Relaxed point defects in Sr2ZnWO6 (P21/c)

Each is one defect in a periodic cell, named by the atoms that it adds and removes. Nearby atoms may have rearranged, and its site needn't be the most stable one. Unless it was free, the lattice is the bulk crystal's, which may come from another functional.

One interstitial W atom (O48Sr16W9Zn8, charge -2), loosely relaxed in r2SCAN:
81
Lattice="0 -11.2128 0 5.6203 -5.6064 -7.9214 5.6327 -5.6064 7.9232" pbc="T T T"
Sr 5.586 -14.107 -6.038
Sr 5.492 -8.325 -5.978
O 5.309 -10.875 -5.876
O 5.368 -5.424 -5.875
O 6.726 -12.655 -4.294
O 6.854 -7.032 -4.26
O 7.058 -15.586 -3.953
Zn 2.833 -14.021 -3.963
O 4.077 -12.39 -3.992
W 5.531 -11.196 -3.957
O 4.143 -6.857 -4.034
W 5.6 -5.613 -3.989
Zn 8.33 -14.043 -3.868
O 7.027 -9.951 -3.941
Zn 2.814 -8.446 -3.895
O 4.378 -15.369 -3.673
O 4.369 -9.719 -3.667
O 5.769 -11.404 -2.072
O 5.781 -5.869 -2.1
Sr 8.449 -16.895 -2.023
Sr 5.635 -13.915 -2.034
O 2.691 -13.658 -1.957
Sr 8.539 -11.147 -2.039
Sr 5.604 -8.389 -1.951
Sr 2.814 -5.65 -1.996
O 8.153 -13.732 -1.923
Sr 2.828 -10.979 -1.858
O 8.25 -8.306 -1.939
O 2.844 -8.161 -1.796
O 9.922 -15.196 -0.387
O 9.997 -20.792 -0.305
O 4.332 -15.044 -0.282
O 1.541 -4.144 -0.272
O 7.314 -15.589 -0.166
W 8.476 -19.652 -0.055
Zn 11.148 -16.827 -0.073
Zn 5.688 -16.7 -0.144
W 2.817 -13.904 -0.085
O 4.434 -9.562 -0.132
W 8.426 -14.034 -0.048
O 9.617 -12.539 0.031
O 3.981 -12.404 0.008
Zn 0.058 -11.16 -0.007
Zn 5.64 -11.243 -0.022
O 7.351 -10.04 -0.013
O 3.953 -6.452 0.028
O 9.591 -18.123 0.066
O 6.952 -7.323 0.146
O 1.653 -9.812 0.203
O 1.32 -1.528 0.25
O 6.888 -12.921 0.26
W 2.998 -8.225 0.265
O 1.304 -7.15 0.319
O 8.603 -14.25 1.847
Sr 2.126 -5.273 1.785
O 2.93 -2.93 1.834
O 5.738 -16.636 1.905
Sr 6.106 -8.945 1.937
O 8.645 -8.684 1.888
Sr 8.324 -16.869 1.995
Sr 8.39 -11.384 1.996
Sr 2.827 -11.209 1.966
W 4.274 -6.915 2.012
Sr 5.523 -14.09 2.05
O 5.517 -11.261 2.121
O 3.321 -8.763 2.201
O 6.861 -7.147 3.722
O 6.894 -12.781 3.788
O 4.122 -12.539 3.95
W 5.645 -5.656 3.935
Zn 2.807 -2.864 3.93
O 7.186 -15.624 4.029
O 7.091 -10.087 4.022
O 4.42 -15.405 4.127
W 5.606 -11.356 4.055
O 4.051 -6.91 4.08
O 4.432 -9.924 4.385
O 5.815 -16.985 5.92
O 5.808 -11.658 5.913
Sr 5.712 -8.285 5.868
Sr 5.981 -14.167 6.006

One interstitial W atom (O48Sr16W9Zn8, charge +6), loosely relaxed in r2SCAN:
81
Lattice="0 -11.2128 0 5.6203 -5.6064 -7.9214 5.6327 -5.6064 7.9232" pbc="T T T"
Sr 5.536 -8.394 -5.985
O 5.269 -5.484 -5.958
Sr 5.567 -13.992 -5.86
O 5.482 -11.035 -5.889
O 7.119 -15.472 -4.439
O 6.948 -6.994 -4.409
W 5.724 -16.783 -4.122
O 6.889 -12.521 -4.089
O 4.162 -12.46 -3.977
W 5.55 -11.125 -3.979
O 6.937 -9.793 -3.986
Zn 8.362 -8.38 -3.992
Zn 8.475 -14.076 -3.873
O 4.276 -6.85 -3.886
Zn 2.938 -2.949 -3.913
O 4.206 -9.783 -3.844
O 4.503 -15.38 -3.671
O 6.196 -17.007 -2.275
Sr 5.593 -13.706 -2.136
O 5.645 -11.159 -2.072
Sr 5.625 -8.312 -2.093
Sr 2.89 -11.193 -2.036
Sr 8.215 -11.239 -1.959
Sr 2.812 -5.54 -2.046
O 2.432 -2.498 -2.048
Sr 8.595 -16.875 -1.921
O 8.089 -14.298 -1.917
O 2.724 -8.366 -1.78
O 8.112 -8.254 -1.743
Zn 5.698 -16.191 -0.707
O 4.205 -15.072 -0.56
O 9.96 -20.919 -0.276
O 9.611 -12.64 -0.262
O 4.304 -6.612 -0.313
O 9.825 -15.326 -0.156
O 3.96 -12.439 -0.154
W 8.393 -14.068 -0.062
W 2.754 -13.932 -0.102
O 1.541 -4.205 -0.076
Zn 11.227 -16.793 0.034
O 6.927 -12.849 -0.028
Zn 5.607 -11.295 -0.03
Zn 11.185 -11.345 0.033
W 8.561 -8.591 0.03
W 2.856 -8.473 0.015
O 9.646 -18.25 0.098
O 7.272 -10 0.119
O 4.411 -9.515 0.06
O 1.307 -1.534 0.213
O 7.139 -15.577 0.322
O 1.713 -9.812 0.322
O 6.756 -7.274 0.441
O 1.61 -7.151 0.444
W 5.232 -6.686 1.296
O 3.055 -14.104 1.774
Sr 5.697 -14.01 1.916
O 8.56 -13.99 1.853
O 3.826 -7.806 1.852
Sr 8.51 -16.827 1.998
Sr 8.452 -11.451 2.045
Sr 2.926 -11.418 2
O 8.564 -8.618 1.967
Sr 2.41 -5.371 2.014
O 4.86 -5.086 2.01
O 5.553 -11.527 2.14
Sr 6.049 -9.234 2.118
O 6.262 -6.914 2.979
O 6.944 -15.734 3.79
Zn 8.48 -14.009 3.883
O 6.914 -12.85 4.002
O 7.132 -10.169 3.999
W 5.636 -11.439 4.089
O 4.429 -9.945 4.069
O 4.204 -12.658 4.18
W 5.439 -5.549 4.218
O 4.23 -15.42 4.401
O 4.151 -6.913 4.403
O 6 -16.928 5.929
Sr 5.684 -13.994 5.994
O 5.771 -11.456 5.985
Sr 5.601 -8.507 5.99

One interstitial W atom (O48Sr16W9Zn8, charge -1, atomic moments summing to 0.9 μB), loosely relaxed in r2SCAN:
81
Lattice="0 -11.2128 0 5.6203 -5.6064 -7.9214 5.6327 -5.6064 7.9232" pbc="T T T"
Sr 5.56 -14.317 -5.979
W 6.375 -11.375 -6.026
Sr 5.65 -8.174 -5.975
O 5.304 -5.661 -5.878
O 4.773 -10.25 -5.529
O 6.702 -12.68 -4.436
O 7.019 -10.049 -4.391
O 7.061 -15.604 -4.205
O 6.882 -7.029 -4.089
Zn 8.394 -8.459 -3.993
W 5.606 -5.601 -3.962
W 5.316 -11.167 -3.88
Zn 2.865 -8.44 -3.882
Zn 2.804 -2.867 -3.939
O 4.397 -15.338 -3.842
O 4.166 -6.862 -3.783
O 3.967 -12.459 -3.622
O 4.215 -9.708 -3.187
Sr 8.362 -16.607 -2.169
Sr 8.408 -11.236 -2.157
O 5.813 -16.788 -2.082
O 8.088 -13.898 -2.053
O 6.016 -11.372 -2.061
Sr 5.557 -13.901 -1.967
O 8.095 -8.768 -2.019
Sr 5.625 -8.319 -1.907
Sr 2.897 -5.64 -1.914
Sr 2.775 -11.068 -1.782
O 2.509 -3.111 -1.832
O 2.394 -8.206 -1.683
O 9.485 -18.232 -0.641
O 9.829 -15.206 -0.485
Zn 10.863 -16.881 -0.284
O 9.677 -12.539 -0.287
O 9.957 -20.837 -0.199
O 4.03 -12.602 -0.237
O 4.311 -9.687 -0.182
Zn 5.741 -16.834 -0.061
O 4.318 -15.285 -0.075
W 8.424 -13.975 -0.096
Zn 5.631 -11.224 -0.086
W 8.419 -8.499 -0.116
O 4.176 -6.955 -0.077
O 7.268 -15.499 0.028
O 6.963 -7.274 0.039
W 2.788 -2.838 0.032
O 6.928 -12.81 0.11
O 1.357 -1.55 0.078
O 7.232 -9.955 0.221
W 2.887 -8.417 0.152
O 1.569 -9.88 0.273
O 1.567 -4.266 0.559
O 1.644 -7.107 0.804
O 8.713 -19.502 1.784
Sr 8.391 -16.963 1.837
O 8.648 -13.917 1.777
Sr 5.718 -13.998 1.946
O 3.16 -13.854 1.944
Sr 3.503 -5.338 1.92
O 5.83 -16.874 2.035
Sr 8.384 -11.357 1.962
Sr 2.887 -11.262 1.977
O 3.32 -8.698 2.016
Sr 5.754 -8.539 1.958
O 5.408 -11.287 2.069
O 7.144 -10.036 3.69
O 6.9 -12.755 3.769
Zn 2.745 -8.264 3.846
O 7.24 -15.64 3.861
O 4.527 -15.371 3.932
O 6.857 -7.2 3.913
W 5.8 -16.844 3.979
W 5.668 -11.247 3.969
O 4.223 -6.773 3.995
O 4.204 -12.458 4.211
O 4.491 -9.804 4.242
Sr 5.582 -13.992 5.831
O 5.873 -16.79 5.863
O 6.073 -11.318 5.855
Sr 5.638 -8.306 5.911
Zn 5.634 -16.796 7.898

One interstitial W atom (O48Sr16W9Zn8, charge +1, atomic moments summing to 0.9 μB), loosely relaxed in r2SCAN:
81
Lattice="0 -11.2128 0 5.6203 -5.6064 -7.9214 5.6327 -5.6064 7.9232" pbc="T T T"
W 6.439 -11.371 -6.084
Sr 5.538 -14.366 -5.985
Sr 5.597 -8.207 -5.972
O 5.335 -5.663 -5.884
O 4.78 -10.372 -5.576
O 6.699 -12.68 -4.523
O 7.011 -10.06 -4.46
O 7.043 -15.598 -4.171
O 6.88 -7.043 -4.085
W 5.6 -5.621 -3.961
Zn 2.813 -2.874 -3.957
W 5.363 -11.148 -3.854
Zn 2.857 -8.432 -3.887
O 4.375 -15.366 -3.849
O 4.168 -6.885 -3.817
O 4.073 -12.473 -3.719
O 4.271 -9.713 -3.224
Sr 8.35 -16.632 -2.15
O 5.771 -16.818 -2.075
O 8.103 -13.863 -2.053
O 6.05 -11.309 -2.07
Sr 8.478 -11.222 -2.098
Sr 5.59 -13.945 -1.968
O 8.101 -8.737 -2.007
Sr 5.638 -8.288 -1.904
Sr 2.885 -5.631 -1.949
Sr 2.774 -11.095 -1.828
O 2.529 -3.087 -1.821
O 2.447 -8.237 -1.716
O 9.498 -18.217 -0.574
O 9.816 -15.21 -0.462
Zn 10.859 -16.852 -0.32
O 4.03 -12.602 -0.255
O 9.932 -20.854 -0.196
O 9.685 -12.554 -0.247
O 4.281 -9.672 -0.204
Zn 5.724 -16.831 -0.053
O 4.286 -15.3 -0.061
W 8.412 -13.972 -0.094
Zn 5.646 -11.212 -0.064
W 8.411 -8.491 -0.101
O 7.229 -15.477 -0.014
O 6.944 -7.261 0.045
O 4.101 -6.949 -0.016
W 2.819 -2.819 0.041
O 6.93 -12.79 0.108
W 2.891 -8.433 0.13
O 1.37 -1.578 0.105
O 1.585 -9.857 0.233
O 7.21 -9.925 0.237
O 1.574 -4.273 0.572
O 1.515 -7.166 0.676
O 8.709 -19.493 1.793
Sr 8.322 -16.943 1.823
O 8.615 -13.963 1.786
O 3.181 -13.868 1.945
Sr 5.747 -13.996 1.968
Sr 8.385 -11.35 1.971
Sr 2.865 -11.261 2.018
O 3.28 -8.65 1.997
Sr 5.747 -8.515 1.999
Sr 3.524 -5.348 2.001
O 5.827 -16.831 2.053
O 5.385 -11.278 2.059
O 7.112 -10.007 3.69
O 6.901 -12.726 3.776
O 7.254 -15.632 3.899
Zn 2.765 -8.297 3.869
O 6.913 -7.157 3.924
Zn 2.801 -2.821 3.941
W 5.812 -16.833 4.016
O 4.531 -15.374 3.983
W 5.655 -11.239 3.955
O 4.258 -6.788 4.001
O 4.205 -12.461 4.218
O 4.45 -9.808 4.219
O 6.062 -11.284 5.847
O 5.878 -16.807 5.892
Sr 5.599 -13.968 5.864
Sr 5.641 -8.34 5.899
Zn 5.625 -5.608 7.909

One interstitial W atom (O48Sr16W9Zn8, charge +3, atomic moments summing to 0.9 μB), loosely relaxed in r2SCAN:
81
Lattice="0 -11.2128 0 5.6203 -5.6064 -7.9214 5.6327 -5.6064 7.9232" pbc="T T T"
W 6.478 -11.327 -6.346
Sr 5.557 -14.398 -6.021
Sr 5.466 -8.261 -5.946
O 5.46 -5.667 -5.902
O 4.793 -10.715 -5.672
O 6.644 -12.59 -4.746
O 6.947 -10.033 -4.611
O 6.96 -15.519 -4.059
O 6.927 -7.001 -4.06
Zn 2.851 -14.036 -4.007
W 5.58 -5.633 -3.973
O 4.269 -15.456 -3.921
Zn 2.82 -8.392 -3.904
O 4.208 -6.962 -3.939
W 5.478 -11.133 -3.816
O 4.236 -12.501 -3.599
O 4.32 -9.737 -3.352
Sr 8.285 -16.724 -2.169
O 6.164 -11.209 -2.106
O 5.644 -5.655 -2.078
Sr 5.625 -14.035 -1.987
O 8.136 -13.718 -2.044
Sr 8.637 -11.183 -2.017
O 8.068 -8.691 -1.985
Sr 2.769 -11.109 -1.903
Sr 5.617 -8.257 -1.912
Sr 2.895 -5.598 -1.928
O 2.561 -8.168 -1.754
O 2.582 -3.044 -1.809
O 9.486 -18.183 -0.529
Zn 10.766 -16.785 -0.467
O 9.842 -15.121 -0.456
O 4.039 -12.527 -0.274
O 9.925 -20.844 -0.223
O 7.216 -15.487 -0.178
O 4.304 -9.657 -0.241
W 8.372 -13.955 -0.101
O 9.602 -12.506 -0.05
W 8.4 -8.48 -0.09
Zn 5.69 -16.818 -0.04
O 4.301 -15.27 -0.043
W 2.914 -13.943 0.033
Zn 5.683 -11.194 -0.011
O 6.865 -12.819 0.138
O 1.603 -9.888 0.112
W 2.907 -8.456 0.092
O 6.914 -7.246 0.072
O 4.075 -6.941 0.1
O 1.333 -1.714 0.155
O 7.216 -9.909 0.27
O 1.362 -7.201 0.482
O 1.671 -4.417 0.498
O 8.74 -19.476 1.793
Sr 8.228 -16.918 1.758
O 8.513 -14.149 1.799
O 3.182 -13.887 1.935
Sr 5.768 -13.988 2.043
Sr 8.412 -11.284 2.011
O 5.317 -11.225 2.042
O 3.119 -8.65 1.968
Sr 5.681 -8.456 1.992
O 5.845 -16.644 2.097
Sr 2.788 -11.249 2.061
Sr 3.53 -5.331 2.092
O 6.957 -12.59 3.726
O 6.99 -9.859 3.675
O 7.061 -18.22 3.873
W 5.634 -11.198 3.919
Zn 2.833 -8.357 3.912
O 4.347 -6.868 3.917
W 5.818 -16.818 4.049
Zn 2.841 -14.002 3.967
O 7.14 -15.483 4.106
O 4.447 -15.429 4.117
O 4.267 -12.508 4.216
O 4.322 -9.843 4.213
O 6.077 -11.212 5.806
Sr 5.707 -8.396 5.836
O 5.828 -16.981 5.925
Sr 5.664 -13.93 5.91
Zn 5.635 -5.648 7.915

One interstitial W atom (O48Sr16W9Zn8, charge +5, atomic moments summing to 1 μB), loosely relaxed in r2SCAN:
81
Lattice="0 -11.2128 0 5.6203 -5.6064 -7.9214 5.6327 -5.6064 7.9232" pbc="T T T"
Sr 5.541 -8.397 -5.979
Sr 5.574 -14.016 -5.882
O 5.477 -11.045 -5.886
O 5.271 -5.496 -5.95
O 7.112 -15.474 -4.414
O 6.949 -6.999 -4.39
W 5.719 -16.788 -4.11
O 6.898 -12.543 -4.106
O 4.167 -12.463 -3.964
W 5.565 -11.139 -3.978
O 6.958 -9.82 -4
Zn 8.379 -8.406 -3.991
O 4.275 -6.854 -3.868
Zn 2.924 -2.938 -3.919
O 4.236 -9.787 -3.836
O 4.484 -15.385 -3.677
O 6.187 -16.981 -2.258
Sr 5.608 -13.736 -2.134
O 5.677 -11.181 -2.071
Sr 5.614 -8.306 -2.072
Sr 2.905 -11.175 -2.012
Sr 8.251 -11.236 -1.965
Sr 2.806 -5.551 -2.044
O 2.439 -2.5 -2.038
Sr 8.588 -16.862 -1.928
O 8.116 -14.264 -1.919
O 2.695 -8.426 -1.804
O 8.115 -8.27 -1.756
Zn 5.681 -16.224 -0.656
O 4.194 -15.103 -0.551
O 4.223 -6.761 -0.383
O 9.966 -20.899 -0.265
O 9.841 -15.313 -0.158
O 9.621 -12.622 -0.244
O 3.981 -12.467 -0.152
W 8.404 -14.059 -0.053
W 2.753 -13.939 -0.099
O 1.532 -4.203 -0.082
Zn 11.222 -16.812 0.03
O 6.931 -12.85 -0.01
Zn 5.611 -11.288 -0.023
Zn 11.214 -11.317 0.024
W 8.548 -8.581 0.029
W 2.856 -8.438 0.007
O 9.608 -18.226 0.097
O 7.267 -9.997 0.13
O 4.37 -9.563 0.05
O 1.319 -1.529 0.228
O 7.16 -15.564 0.32
O 1.516 -7.15 0.348
O 1.697 -9.781 0.383
O 6.771 -7.295 0.396
W 5.261 -6.676 1.243
O 3.052 -14.117 1.777
O 3.734 -7.757 1.794
Sr 5.68 -14.027 1.924
O 8.581 -13.982 1.865
Sr 8.498 -16.818 2.024
Sr 2.914 -11.401 1.991
Sr 8.442 -11.437 2.049
O 8.565 -8.618 1.964
Sr 2.421 -5.414 1.977
O 5.544 -11.509 2.132
Sr 5.993 -9.184 2.139
O 4.859 -5.122 2.116
O 6.365 -6.859 2.994
O 6.959 -15.648 3.839
Zn 8.47 -14.025 3.907
O 6.926 -12.809 3.986
O 7.112 -10.14 4
Zn 2.872 -8.443 4.016
W 5.628 -11.427 4.079
O 4.413 -9.933 4.057
O 4.2 -12.651 4.162
W 5.475 -5.551 4.186
O 4.244 -15.425 4.427
O 4.184 -6.915 4.401
O 6.029 -16.94 5.921
Sr 5.706 -14.008 5.983
O 5.744 -11.444 5.97
Sr 5.599 -8.483 5.986

One interstitial W atom (O48Sr16W9Zn8, charge +6), relaxed in HSE06:
81
Lattice="0 -11.2128 0 5.6203 -5.6064 -7.9214 5.6327 -5.6064 7.9232" pbc="T T T"
Sr 5.532 -8.398 -5.986
Sr 5.573 -13.998 -5.851
O 5.474 -11.031 -5.88
O 5.261 -5.479 -5.949
O 7.118 -15.486 -4.438
O 6.933 -6.997 -4.418
W 5.724 -16.783 -4.122
O 6.874 -12.519 -4.093
O 4.163 -12.45 -3.976
W 5.548 -11.126 -3.978
O 6.937 -9.808 -3.989
Zn 8.358 -8.38 -3.99
Zn 8.481 -14.074 -3.881
O 4.274 -6.832 -3.879
Zn 2.942 -2.954 -3.909
O 4.221 -9.782 -3.834
O 4.518 -15.375 -3.665
O 6.198 -17.008 -2.279
Sr 5.602 -13.699 -2.139
O 5.655 -11.165 -2.079
Sr 5.624 -8.308 -2.091
Sr 2.896 -11.197 -2.044
Sr 8.217 -11.231 -1.963
Sr 2.808 -5.535 -2.046
O 2.423 -2.499 -2.04
Sr 8.595 -16.867 -1.92
O 8.092 -14.286 -1.917
O 2.712 -8.372 -1.765
O 8.098 -8.252 -1.727
Zn 5.701 -16.194 -0.703
O 4.205 -15.06 -0.575
O 9.961 -20.896 -0.277
O 9.6 -12.633 -0.267
O 4.291 -6.609 -0.298
O 9.827 -15.309 -0.164
O 3.945 -12.436 -0.162
W 8.395 -14.063 -0.067
W 2.755 -13.932 -0.103
O 1.557 -4.207 -0.074
Zn 11.223 -16.785 0.036
O 6.928 -12.855 -0.024
Zn 5.607 -11.296 -0.03
Zn 11.186 -11.349 0.035
W 8.559 -8.588 0.034
W 2.855 -8.48 0.023
O 9.624 -18.243 0.093
O 7.286 -10 0.128
O 4.42 -9.491 0.056
O 1.305 -1.549 0.214
O 7.157 -15.564 0.309
O 1.731 -9.818 0.34
O 6.731 -7.27 0.459
O 1.618 -7.164 0.458
W 5.213 -6.712 1.31
O 3.064 -14.107 1.761
O 8.569 -13.984 1.844
Sr 5.701 -14.017 1.918
O 3.822 -7.821 1.858
Sr 8.502 -16.831 1.991
Sr 8.457 -11.458 2.041
Sr 2.923 -11.43 2.005
O 8.566 -8.613 1.958
Sr 2.398 -5.37 2.01
O 4.856 -5.102 1.988
Sr 6.068 -9.25 2.117
O 5.545 -11.525 2.151
O 6.24 -6.931 2.976
O 6.944 -15.759 3.763
Zn 8.483 -14.007 3.881
O 6.897 -12.859 3.997
O 7.136 -10.19 3.99
W 5.634 -11.443 4.094
O 4.453 -9.944 4.073
O 4.196 -12.641 4.187
W 5.444 -5.552 4.215
O 4.251 -15.416 4.397
O 4.152 -6.893 4.405
O 6.014 -16.919 5.918
Sr 5.682 -13.978 5.987
O 5.779 -11.455 5.98
Sr 5.598 -8.498 5.992

One interstitial W atom (O48Sr16W9Zn8, charge +5, atomic moments summing to 1 μB), relaxed in HSE06:
81
Lattice="0 -11.2128 0 5.6203 -5.6064 -7.9214 5.6327 -5.6064 7.9232" pbc="T T T"
Sr 5.539 -8.404 -5.981
Sr 5.581 -14.02 -5.879
O 5.471 -11.043 -5.878
O 5.259 -5.494 -5.943
O 7.108 -15.488 -4.419
O 6.935 -7.001 -4.402
W 5.719 -16.79 -4.113
O 6.883 -12.543 -4.109
O 4.169 -12.453 -3.961
W 5.566 -11.139 -3.978
O 6.959 -9.834 -4.006
Zn 8.375 -8.405 -3.99
O 4.274 -6.839 -3.863
Zn 2.931 -2.941 -3.916
O 4.251 -9.785 -3.829
O 4.501 -15.383 -3.671
O 6.193 -16.986 -2.268
Sr 5.611 -13.726 -2.135
O 5.687 -11.187 -2.08
Sr 5.613 -8.3 -2.068
Sr 2.911 -11.177 -2.018
Sr 8.251 -11.228 -1.971
Sr 2.804 -5.544 -2.046
O 2.435 -2.501 -2.028
Sr 8.591 -16.858 -1.927
O 8.109 -14.265 -1.915
O 2.691 -8.427 -1.79
O 8.101 -8.269 -1.742
Zn 5.685 -16.228 -0.662
O 4.199 -15.09 -0.558
O 4.211 -6.745 -0.369
O 9.965 -20.879 -0.269
O 9.608 -12.622 -0.253
O 9.839 -15.3 -0.166
O 3.967 -12.463 -0.159
W 8.404 -14.058 -0.058
W 2.754 -13.937 -0.099
O 1.547 -4.201 -0.078
Zn 11.221 -16.808 0.032
O 6.932 -12.86 -0.007
Zn 5.613 -11.286 -0.022
Zn 11.211 -11.321 0.025
O 4.376 -9.544 0.044
W 8.545 -8.578 0.032
W 2.86 -8.437 0.015
O 9.587 -18.222 0.093
O 7.28 -9.997 0.139
O 1.318 -1.541 0.229
O 7.17 -15.559 0.315
O 1.716 -9.777 0.398
O 6.751 -7.294 0.412
O 1.524 -7.158 0.354
W 5.249 -6.695 1.26
O 3.059 -14.117 1.765
O 3.738 -7.77 1.798
Sr 5.681 -14.032 1.923
O 8.588 -13.981 1.854
Sr 8.491 -16.828 2.021
Sr 2.913 -11.409 1.992
Sr 8.443 -11.445 2.048
O 8.57 -8.615 1.956
Sr 2.411 -5.419 1.974
O 5.541 -11.505 2.143
Sr 6.007 -9.194 2.138
O 4.853 -5.131 2.109
O 6.351 -6.87 2.995
O 6.957 -15.665 3.823
Zn 8.47 -14.029 3.903
O 6.914 -12.812 3.983
O 7.112 -10.152 3.994
Zn 2.869 -8.444 4.014
W 5.627 -11.431 4.084
O 4.43 -9.935 4.06
O 4.198 -12.638 4.167
W 5.476 -5.553 4.182
O 4.259 -15.424 4.43
O 4.185 -6.9 4.405
O 6.041 -16.938 5.909
Sr 5.708 -13.994 5.976
O 5.75 -11.444 5.965
Sr 5.598 -8.477 5.985

One interstitial W atom (O48Sr16W9Zn8, charge +4), loosely relaxed in HSE06:
81
Lattice="0 -11.2128 0 5.6203 -5.6064 -7.9214 5.6327 -5.6064 7.9232" pbc="T T T"
W 6.516 -11.372 -6.495
Sr 5.523 -14.414 -6.006
Sr 5.457 -8.289 -5.957
O 5.473 -5.67 -5.886
O 4.865 -10.812 -5.727
O 6.562 -12.516 -4.851
O 6.936 -10.078 -4.627
O 6.931 -15.503 -4.044
Zn 2.848 -14.041 -4.014
O 6.918 -6.988 -4.035
W 5.568 -5.635 -3.973
Zn 2.8 -8.373 -3.938
O 4.215 -6.967 -3.925
O 4.253 -4.262 -3.928
W 5.508 -11.138 -3.784
O 4.28 -12.499 -3.568
O 4.353 -9.76 -3.441
Sr 8.254 -16.734 -2.181
O 6.215 -11.235 -2.131
O 5.631 -5.646 -2.078
Sr 5.64 -14.077 -1.969
O 8.133 -13.699 -2.024
Sr 8.688 -11.171 -1.986
O 8.066 -8.697 -1.966
Sr 2.75 -11.113 -1.931
Sr 5.632 -8.235 -1.94
Sr 2.89 -5.607 -1.947
O 2.591 -3.073 -1.768
O 2.564 -8.188 -1.744
O 9.438 -18.162 -0.509
Zn 10.689 -16.754 -0.527
O 9.868 -15.063 -0.438
O 4.054 -12.497 -0.299
O 4.343 -9.642 -0.267
O 9.923 -20.812 -0.202
O 7.246 -15.492 -0.179
W 8.369 -13.944 -0.096
W 8.385 -8.476 -0.079
Zn 5.686 -16.818 -0.027
O 4.316 -15.241 -0.005
W 2.958 -13.9 0.033
O 9.578 -12.488 -0.024
Zn 5.71 -11.206 0.035
Zn 0.007 -0.046 0.003
O 1.637 -9.893 0.121
W 2.953 -8.501 0.074
O 6.881 -7.271 0.07
O 4.006 -6.925 0.1
O 6.859 -12.838 0.162
O 1.359 -1.715 0.162
O 7.228 -9.914 0.278
O 1.26 -7.24 0.405
O 1.668 -4.428 0.496
O 8.717 -19.465 1.795
Sr 8.25 -16.899 1.762
O 8.513 -14.156 1.8
O 3.16 -13.884 1.925
O 3.084 -8.615 1.946
Sr 8.414 -11.28 2.019
Sr 5.696 -8.438 2.013
O 5.848 -16.674 2.116
Sr 5.771 -14.005 2.064
Sr 2.764 -11.247 2.092
O 5.288 -11.208 2.055
Sr 3.534 -5.323 2.135
O 6.945 -12.57 3.713
O 6.964 -9.852 3.68
O 7.089 -18.195 3.925
W 5.623 -11.197 3.917
Zn 2.881 -8.384 3.934
O 4.373 -6.869 3.93
Zn 2.841 -14.004 3.979
W 5.826 -16.814 4.056
O 7.135 -15.478 4.104
O 4.46 -15.431 4.12
O 4.265 -12.502 4.216
O 4.313 -9.849 4.224
O 6.075 -11.217 5.796
Sr 5.732 -8.395 5.835
O 5.823 -16.962 5.93
Sr 5.658 -13.921 5.926

One interstitial W atom (O48Sr16W9Zn8, charge +3, atomic moments summing to 0.9 μB), loosely relaxed in HSE06:
81
Lattice="0 -11.2128 0 5.6203 -5.6064 -7.9214 5.6327 -5.6064 7.9232" pbc="T T T"
W 6.483 -11.329 -6.324
Sr 5.558 -14.397 -6.018
Sr 5.461 -8.262 -5.944
O 5.453 -5.657 -5.893
O 4.781 -10.724 -5.669
O 6.64 -12.595 -4.742
O 6.939 -10.036 -4.619
O 6.957 -15.526 -4.06
O 6.917 -6.995 -4.064
Zn 2.847 -14.042 -4.008
W 5.578 -5.632 -3.972
O 4.28 -15.456 -3.913
Zn 2.823 -8.391 -3.901
O 4.209 -6.95 -3.935
W 5.478 -11.139 -3.833
O 4.24 -12.498 -3.597
O 4.337 -9.739 -3.346
Sr 8.289 -16.716 -2.174
O 6.17 -11.217 -2.126
O 5.654 -5.66 -2.084
Sr 5.631 -14.028 -1.984
O 8.135 -13.717 -2.035
Sr 8.635 -11.181 -2.01
O 8.065 -8.693 -1.972
Sr 2.78 -11.094 -1.91
Sr 5.619 -8.259 -1.91
Sr 2.889 -5.599 -1.92
O 2.564 -3.059 -1.791
O 2.549 -8.163 -1.742
O 9.478 -18.179 -0.53
Zn 10.774 -16.783 -0.466
O 9.843 -15.113 -0.46
O 4.028 -12.532 -0.281
O 9.927 -20.828 -0.225
O 7.229 -15.487 -0.178
O 4.299 -9.641 -0.243
W 8.374 -13.955 -0.102
O 9.594 -12.508 -0.055
W 8.403 -8.479 -0.087
Zn 5.692 -16.819 -0.04
O 4.296 -15.266 -0.046
W 2.915 -13.944 0.033
Zn 5.689 -11.193 -0.018
Zn 0.003 -0.042 -0.006
O 6.87 -12.828 0.141
O 1.612 -9.879 0.116
W 2.905 -8.452 0.093
O 6.914 -7.259 0.079
O 4.062 -6.942 0.098
O 1.336 -1.726 0.167
O 7.231 -9.907 0.276
O 1.358 -7.2 0.491
O 1.678 -4.433 0.514
O 8.751 -19.471 1.783
Sr 8.226 -16.92 1.759
O 8.515 -14.142 1.787
O 3.185 -13.888 1.922
Sr 5.769 -13.988 2.039
Sr 8.411 -11.292 2.013
O 5.308 -11.223 2.046
O 3.124 -8.648 1.956
Sr 5.68 -8.465 1.991
O 5.841 -16.64 2.105
Sr 2.787 -11.246 2.06
Sr 3.541 -5.328 2.092
O 6.942 -12.592 3.715
O 6.985 -9.872 3.665
O 7.049 -18.221 3.87
W 5.631 -11.2 3.913
Zn 2.834 -8.356 3.909
O 4.353 -6.855 3.917
Zn 2.833 -14.005 3.966
W 5.82 -16.818 4.053
O 7.136 -15.49 4.106
O 4.452 -15.434 4.114
O 4.264 -12.498 4.212
O 4.335 -9.844 4.214
O 6.078 -11.22 5.795
Sr 5.705 -8.395 5.834
O 5.838 -16.981 5.92
Sr 5.659 -13.922 5.905
